Relaxed point defects in BaBi2O6 (P-31m)

Each is one defect in a periodic cell, named by the atoms that it adds and removes. Nearby atoms may have rearranged, and its site needn't be the most stable one. Unless it was free, the lattice is the bulk crystal's, which may come from another functional.

One interstitial Bi atom (Ba12Bi25O72, charge +3), relaxed in r2SCAN:
109
Lattice="11.2125 0 -5.7793 -5.6062 9.7103 -5.7793 5.6062 9.7103 5.7793" pbc="T T T"
Bi 2.801 11.313 -8.673
Bi 8.409 11.329 -8.394
O 6.286 4.85 -7.477
O 3.917 6.742 -7.451
O 9.482 6.697 -7.503
O 1.117 7.75 -7.453
O 6.672 7.915 -7.542
O 1.027 11.517 -7.478
O 3.859 12.724 -7.507
O 6.321 14.539 -7.543
O 9.499 2.974 -7.42
O 9.077 9.64 -7.422
O 3.375 9.695 -7.433
O 6.612 11.595 -7.423
O 9.536 12.756 -7.428
O 9.51 16.5 -7.438
Ba 2.814 4.922 -5.819
Ba 8.395 4.861 -5.783
Ba 0.352 9.506 -5.785
Ba 5.548 9.669 -5.75
Ba 8.403 14.637 -5.75
O 10.588 4.85 -4.15
O 1.707 12.674 -4.154
O 10.186 1.802 -4.083
O 7.349 3.007 -4.061
O 7.356 6.686 -4.084
O 1.703 6.791 -4.134
O 4.53 7.803 -4.116
O 10.128 7.849 -4.098
O -1.05 7.919 -4.085
O 2.256 9.723 -4.115
O 7.722 9.71 -4.092
O -3.462 9.827 -4.092
O -1.174 11.505 -4.093
O 10.152 11.537 -4.091
O 4.536 11.573 -4.098
O -3.772 12.649 -4.092
O 7.353 12.729 -4.095
O 4.921 14.563 -4.09
O 10.56 14.557 -4.097
O 7.298 16.449 -4.115
O 10.097 17.458 -4.116
O 4.896 4.827 -4.027
Bi 5.63 3.244 -2.851
Bi 11.187 3.246 -2.934
Bi -0.02 3.253 -2.854
Bi 0.014 6.48 -2.895
Bi 5.635 6.471 -2.896
Bi 11.182 6.472 -2.892
Bi -2.798 8.065 -2.933
Bi 2.83 8.107 -2.895
Bi 8.409 8.109 -2.893
Bi 13.99 8.107 -2.897
Bi 8.408 11.328 -2.898
Bi 2.815 11.355 -2.891
Bi 14.002 11.354 -2.897
Bi 5.621 12.938 -2.898
Bi 11.196 12.937 -2.896
Bi 0.02 12.964 -2.937
Bi 5.59 16.159 -2.896
Bi 11.229 16.158 -2.891
Bi 2.798 17.775 -2.851
Bi 8.41 17.771 -2.895
O 1.022 11.537 -1.759
O 3.461 0.116 -1.691
O 1.173 1.797 -1.693
O 3.773 2.94 -1.691
O 0.727 4.841 -1.703
O 9.471 6.699 -1.693
O 3.94 6.799 -1.676
O 1.128 7.79 -1.657
O 12.29 7.806 -1.676
O 6.684 7.856 -1.694
O 3.417 9.731 -1.673
O 9.098 9.715 -1.702
O 14.565 9.724 -1.675
O 6.665 11.539 -1.705
O 12.28 11.575 -1.694
O 3.865 12.736 -1.702
O 9.461 12.734 -1.704
O 0.678 14.572 -1.731
O 6.265 14.556 -1.697
O 1.047 17.629 -1.703
O 6.226 4.852 -1.635
O 3.891 16.454 -1.636
Bi 2.803 1.618 0.001
Ba 8.42 4.861 -0.005
Ba 2.801 5.261 -0.005
Ba 16.468 9.508 -0.005
Ba 0.066 9.679 0.03
Ba 5.545 9.685 -0.039
Ba 11.267 9.668 -0.039
Ba 2.8 14.549 -0.005
O 4.48 7.788 1.643
O 7.743 9.639 1.638
O 13.446 9.694 1.643
O 10.206 11.589 1.641
O 7.282 12.75 1.638
O 1.72 16.449 1.632
O 4.88 4.841 1.691
O 7.345 6.691 1.719
O 1.661 6.805 1.661
O 2.19 9.73 1.663
O 1.736 12.724 1.684
O 4.93 14.57 1.717
O 10.145 7.914 1.756
O 4.586 11.53 1.756
Bi 8.409 11.327 2.614
Bi 5.594 6.481 2.882

One Ba vacancy (Ba11Bi24O72, charge -2), relaxed in r2SCAN:
107
Lattice="11.2125 0 -5.7793 -5.6062 9.7103 -5.7793 5.6062 9.7103 5.7793" pbc="T T T"
O 9.426 3.097 -7.549
O 6.246 4.864 -7.456
O 9.483 6.73 -7.46
O 1.087 7.845 -7.458
O 6.666 7.877 -7.477
O -2.034 9.712 -7.547
O 3.484 9.712 -7.477
O 6.666 11.548 -7.478
O 1.085 11.578 -7.46
O 9.481 12.693 -7.46
O 6.248 14.558 -7.458
O 9.424 16.325 -7.548
O 3.872 6.709 -7.438
O 9.078 9.711 -7.443
O 3.868 12.719 -7.443
Ba 8.422 4.831 -5.787
Ba 2.802 4.856 -5.779
Ba -0.027 9.71 -5.786
Ba 5.605 9.711 -5.806
Ba 8.422 14.587 -5.786
O 10.097 1.93 -4.118
O 7.318 3.011 -4.097
O 4.927 4.861 -4.082
O 10.549 4.877 -4.095
O 1.748 6.697 -4.08
O 7.342 6.703 -4.089
O -1.053 7.843 -4.097
O 4.541 7.865 -4.083
O 10.143 7.869 -4.085
O -3.379 9.71 -4.118
O 2.138 9.71 -4.091
O 7.735 9.709 -4.084
O 10.145 11.547 -4.08
O -1.051 11.572 -4.094
O 4.542 11.552 -4.082
O 1.742 12.719 -4.085
O 7.338 12.711 -4.094
O 10.548 14.545 -4.094
O 4.929 14.561 -4.083
O 7.324 16.405 -4.092
O 10.099 17.494 -4.116
Bi 2.787 1.623 -2.879
Bi 8.422 1.624 -2.902
Bi 0.011 3.226 -2.88
Bi 5.605 3.229 -2.89
Bi 11.2 3.227 -2.901
Bi -0.007 6.469 -2.89
Bi 5.606 6.47 -2.889
Bi 11.219 6.47 -2.889
Bi -2.806 8.106 -2.901
Bi 2.8 8.092 -2.888
Bi 8.413 8.09 -2.89
Bi 14.018 8.108 -2.878
Bi -2.807 11.314 -2.901
Bi 2.799 11.331 -2.889
Bi 8.411 11.33 -2.89
Bi 14.018 11.315 -2.878
Bi -0.007 12.951 -2.89
Bi 5.605 12.951 -2.89
Bi 11.218 12.953 -2.888
Bi 0.011 16.194 -2.877
Bi 5.607 16.192 -2.889
Bi 11.201 16.195 -2.899
Bi 2.789 17.798 -2.877
Bi 8.424 17.799 -2.9
O 1.112 1.928 -1.663
O 3.888 3.016 -1.687
O 0.664 4.876 -1.685
O 6.282 4.861 -1.696
O 3.874 6.711 -1.685
O 9.469 6.703 -1.694
O 12.262 7.85 -1.685
O 1.066 7.874 -1.698
O 6.67 7.869 -1.697
O 3.476 9.712 -1.694
O 9.073 9.711 -1.688
O 14.591 9.712 -1.661
O 1.069 11.552 -1.694
O 6.67 11.556 -1.696
O 12.264 11.578 -1.682
O 3.869 12.719 -1.69
O 9.464 12.725 -1.699
O 0.662 14.544 -1.684
O 6.284 14.559 -1.697
O 3.894 16.411 -1.682
O 1.114 17.492 -1.66
Ba 2.79 4.834 0.008
Ba 8.408 4.856 0
Ba -0.001 9.711 0
Ba 5.607 9.71 0.027
Ba 11.238 9.711 0.008
Ba 2.789 14.59 0.009
O 4.964 4.863 1.679
O 1.73 6.728 1.681
O 7.343 6.703 1.665
O 10.126 7.844 1.681
O 4.545 7.873 1.699
O 2.133 9.711 1.664
O 7.728 9.709 1.698
O 4.545 11.545 1.698
O 10.125 11.576 1.679
O 1.729 12.692 1.681
O 7.34 12.713 1.659
O 4.965 14.557 1.677
O 1.786 3.096 1.769
O 13.246 9.71 1.768
O 1.786 16.325 1.77
